Relaxed structures: Pm-3m BaNbO3(110) on I41/amd Mo2N(001)

3 cells of BaNbO3(110) on 4 of Mo2N(001), with [1-10] along [110]; the film is strained by +4.1% and −1.8% in the plane and −1.0% along its normal. The learned potential PET-MAD placed the film on the substrate, for up to three pairs of terminations. DFT then relaxed up to 6 Å on each side of the interface, with the rest of the substrate held and the rest of the film rigid, and the same atoms of each slab alone.

The interface (12 Ba, 48 Mo, 24 N, 12 Nb and 36 O atoms), relaxed in r2SCAN+rVV10:
132
Lattice="4.2552 4.2552 0 -8.5105 8.5105 0 0 0 36" pbc="T T F"
N -0.026 2.052 6.567
N -4.282 6.307 6.567
N -0.026 6.308 6.567
N -4.282 10.563 6.567
Mo -2.152 2.256 6.862
Mo 2.103 2.256 6.862
Mo -0.014 4.224 6.909
Mo -6.408 6.511 6.862
Mo -2.152 6.511 6.862
Mo -4.269 8.479 6.909
Mo -0.014 8.479 6.909
Mo -4.269 12.735 6.909
Mo -2.151 4.263 8.618
Mo 2.104 4.263 8.618
Mo -6.407 8.518 8.618
Mo -2.151 8.518 8.618
Mo -0.03 2.08 8.736
Mo -4.285 6.335 8.736
Mo -0.03 6.335 8.736
Mo -4.285 10.59 8.736
N 2.089 2.107 8.858
N -2.166 6.362 8.858
N 2.089 6.362 8.858
N -2.166 10.617 8.858
N -2.178 4.256 10.744
Mo -0.034 4.277 10.663
N 2.077 4.256 10.744
Mo 4.221 4.277 10.663
N -6.433 8.511 10.744
Mo -4.289 8.533 10.663
N -2.178 8.511 10.744
Mo -0.034 8.533 10.663
Mo -2.111 2.131 10.928
Mo -6.366 6.386 10.928
Mo -2.111 6.386 10.928
Mo -6.366 10.641 10.928
Mo 0.002 2.134 12.562
Mo -4.272 6.388 12.558
Mo -0.009 6.385 12.562
Mo -4.269 10.643 12.552
N 0.001 0.003 12.789
N -4.235 4.249 12.772
Mo -2.102 4.239 12.827
N 0.019 4.253 12.785
Mo -6.397 8.526 12.824
N -4.249 8.512 12.759
Mo -2.106 8.512 12.818
Mo 2.144 4.253 12.86
N 0.006 2.124 14.627
N -4.252 6.386 14.629
N 0.015 6.369 14.615
N -4.254 10.673 14.589
Mo -2.144 6.322 14.696
Mo -6.369 6.421 14.691
Mo -2.103 2.107 14.795
Mo 2.12 2.141 14.753
Mo 4.214 4.238 14.94
Mo -4.189 4.272 14.893
Mo 0.048 4.275 14.932
Mo -4.236 8.535 14.864
Mo -2.082 8.547 16.42
Mo -2.121 4.295 16.628
Mo 2.119 4.252 16.636
Mo -4.189 6.527 16.73
Mo 0.032 6.496 16.685
Mo -6.283 8.484 16.667
Mo -4.2 10.491 16.669
Mo -0.029 2.195 16.791
N -6.332 6.341 16.772
N -2.093 6.456 16.759
N -6.357 10.627 16.829
N -2.113 2.163 16.939
O 2.152 4.232 18.647
O -0.547 6.968 18.638
O -3.767 9.981 18.629
O -3.692 7.009 18.925
Nb -1.969 5.71 19.012
Nb -4.98 8.633 19.111
Nb 0.845 3.001 19.271
O -0.507 4.433 19.685
Ba 1.702 6.572 19.725
Ba -1.266 9.366 19.664
O -6.28 10.111 19.69
Ba -4.077 12.306 19.708
O -2.902 5.019 20.803
O -5.649 7.726 20.865
O -0.014 2.151 21.008
O 2.264 4.41 21.327
O -0.63 7.293 21.309
O -3.362 10.016 21.308
Ba -0.281 4.722 22.376
Ba -3.131 7.512 22.384
Ba -5.943 10.374 22.376
Nb -0.945 1.195 22.543
Nb -3.802 4.026 22.506
Nb -6.628 6.841 22.519
O -2.324 2.679 22.558
O -5.126 5.522 22.587
O -7.974 8.327 22.55
O 0.165 2.307 23.956
O 2.296 4.434 23.957
O -2.672 5.144 23.956
O -0.54 7.271 23.957
O -5.508 7.981 23.956
O -3.377 10.108 23.957
Ba -2.347 2.633 25.393
Nb 1.23 3.37 25.395
O -0.188 4.79 25.405
Ba -5.184 5.47 25.393
Nb -1.607 6.207 25.395
O -3.025 7.626 25.405
Ba -8.021 8.306 25.393
Nb -4.444 9.044 25.395
O -5.862 10.463 25.405
O 0.118 2.254 26.723
O -2.719 5.091 26.723
O -5.556 7.928 26.723
O 2.25 4.392 26.874
O -0.587 7.229 26.874
O -3.423 10.066 26.874
Nb -0.732 1.413 28.277
O -2.349 2.629 28.257
Nb -3.568 4.25 28.277
O -5.186 5.466 28.257
Nb -6.405 7.087 28.277
O -8.023 8.303 28.257
Ba -0.105 4.879 28.364
Ba -2.941 7.715 28.364
Ba -5.778 10.552 28.364
O 0.255 2.398 29.447
O -2.582 5.235 29.447
O -5.419 8.072 29.447

The strained slab of Pm-3m BaNbO3(110) alone (12 Ba, 12 Nb and 36 O atoms), relaxed in r2SCAN+rVV10:
60
Lattice="4.2552 4.2552 0 -8.5105 8.5105 0 0 0 24" pbc="T T F"
O 2.396 4.516 6.502
O -0.441 7.353 6.502
O -3.278 10.19 6.502
Ba -2.193 2.765 7.552
Ba -5.03 5.602 7.552
Ba -7.867 8.439 7.552
Nb 1.409 3.531 7.657
O -0.25 4.706 7.688
Nb -1.428 6.368 7.657
O -3.087 7.543 7.688
Nb -4.265 9.205 7.657
O -5.924 10.38 7.688
O 0.103 2.223 9.116
O -2.734 5.06 9.116
O -5.571 7.897 9.116
O 2.222 4.342 9.256
O -0.614 7.178 9.256
O -3.451 10.015 9.256
Nb -0.896 1.225 10.543
O -2.328 2.629 10.546
Nb -3.732 4.061 10.543
O -5.165 5.465 10.546
Nb -6.569 6.898 10.543
O -8.002 8.302 10.546
Ba -0.212 4.745 10.556
Ba -3.049 7.582 10.556
Ba -5.886 10.419 10.556
O 0.166 2.287 11.997
O 2.297 4.414 11.999
O -2.671 5.124 11.997
O -0.54 7.251 11.999
O -5.508 7.961 11.997
O -3.377 10.088 11.999
Ba -2.347 2.613 13.435
Nb 1.23 3.35 13.436
O -0.188 4.77 13.447
Ba -5.183 5.45 13.435
Nb -1.607 6.187 13.436
O -3.024 7.607 13.447
Ba -8.02 8.287 13.435
Nb -4.444 9.024 13.436
O -5.861 10.444 13.447
O 0.118 2.235 14.765
O -2.719 5.071 14.765
O -5.556 7.908 14.765
O 2.251 4.372 14.916
O -0.586 7.209 14.916
O -3.423 10.046 14.916
Nb -0.731 1.393 16.319
O -2.348 2.609 16.299
Nb -3.568 4.23 16.319
O -5.185 5.446 16.299
Nb -6.405 7.067 16.319
O -8.022 8.283 16.299
Ba -0.104 4.859 16.405
Ba -2.941 7.696 16.405
Ba -5.778 10.533 16.405
O 0.255 2.378 17.488
O -2.582 5.215 17.488
O -5.418 8.052 17.488
